Relaxed surfaces of Hg6Zr6C5 (P-6m2)

Miller indices refer to the conventional cell with roughly a = 3.4 Å, c = 61.0 Å. A slab's termination, or an adsorbate's site, needn't be the most stable one. Unless it was free, the lattice is the bulk crystal's, which may come from another functional.

A (0001) slab (10 C, 12 Hg and 12 Zr atoms), relaxed in r2SCAN with the first 30 atoms held:
34
Lattice="3.3571 0 0 -1.6785 2.9073 0 0 0 73.9533" pbc="T T F"
Hg 0 1.938 12.781
Hg 0 0 15.329
Hg 1.679 0.969 17.778
Hg 0 1.938 20.185
Zr 1.679 0.969 22.59
C 0 1.938 23.735
Zr 0 0 25.223
C 1.679 0.969 26.501
Zr 0 1.938 27.88
C 0 0 29.224
Zr 1.679 0.969 30.548
C 0 1.938 31.947
Zr 0 0 33.212
C 1.679 0.969 34.71
Zr 0 1.938 35.863
Hg 0 0 38.298
Zr 0 1.938 40.734
C 1.679 0.969 41.887
Zr 0 0 43.385
C 0 1.938 44.65
Zr 1.679 0.969 46.048
C 0 0 47.373
Zr 0 1.938 48.717
C 1.679 0.969 50.095
Zr 0 0 51.374
C 0 1.938 52.861
Zr 1.679 0.969 54.007
Hg 0 1.938 56.412
Hg 1.679 0.969 58.819
Hg 0 0 61.268
Hg 0 0 7.247
Hg 1.679 0.969 10.06
Hg 0 1.938 63.892
Hg 1.679 0.969 66.674

A (0001) slab (10 C, 12 Hg and 12 Zr atoms), relaxed in r2SCAN with the first 30 atoms held:
34
Lattice="3.3571 0 0 -1.6785 2.9073 0 0 0 73.9591" pbc="T T F"
Hg 1.679 0.969 12.497
Hg 0 1.938 14.904
Zr 1.679 0.969 17.309
C 0 1.938 18.454
Zr 0 0 19.942
C 1.679 0.969 21.22
Zr 0 1.938 22.599
C 0 0 23.943
Zr 1.679 0.969 25.267
C 0 1.938 26.666
Zr 0 0 27.931
C 1.679 0.969 29.429
Zr 0 1.938 30.582
Hg 0 0 33.017
Zr 0 1.938 35.453
C 1.679 0.969 36.606
Zr 0 0 38.104
C 0 1.938 39.369
Zr 1.679 0.969 40.767
C 0 0 42.092
Zr 0 1.938 43.436
C 1.679 0.969 44.814
Zr 0 0 46.093
C 0 1.938 47.58
Zr 1.679 0.969 48.726
Hg 0 1.938 51.131
Hg 1.679 0.969 53.538
Hg 0 0 55.987
Hg 0 1.938 58.535
Hg 1.679 0.969 61.172
Hg 0 1.938 7.289
Hg 0 0 9.975
Hg 0 0 63.91
Hg 1.679 0.969 66.707
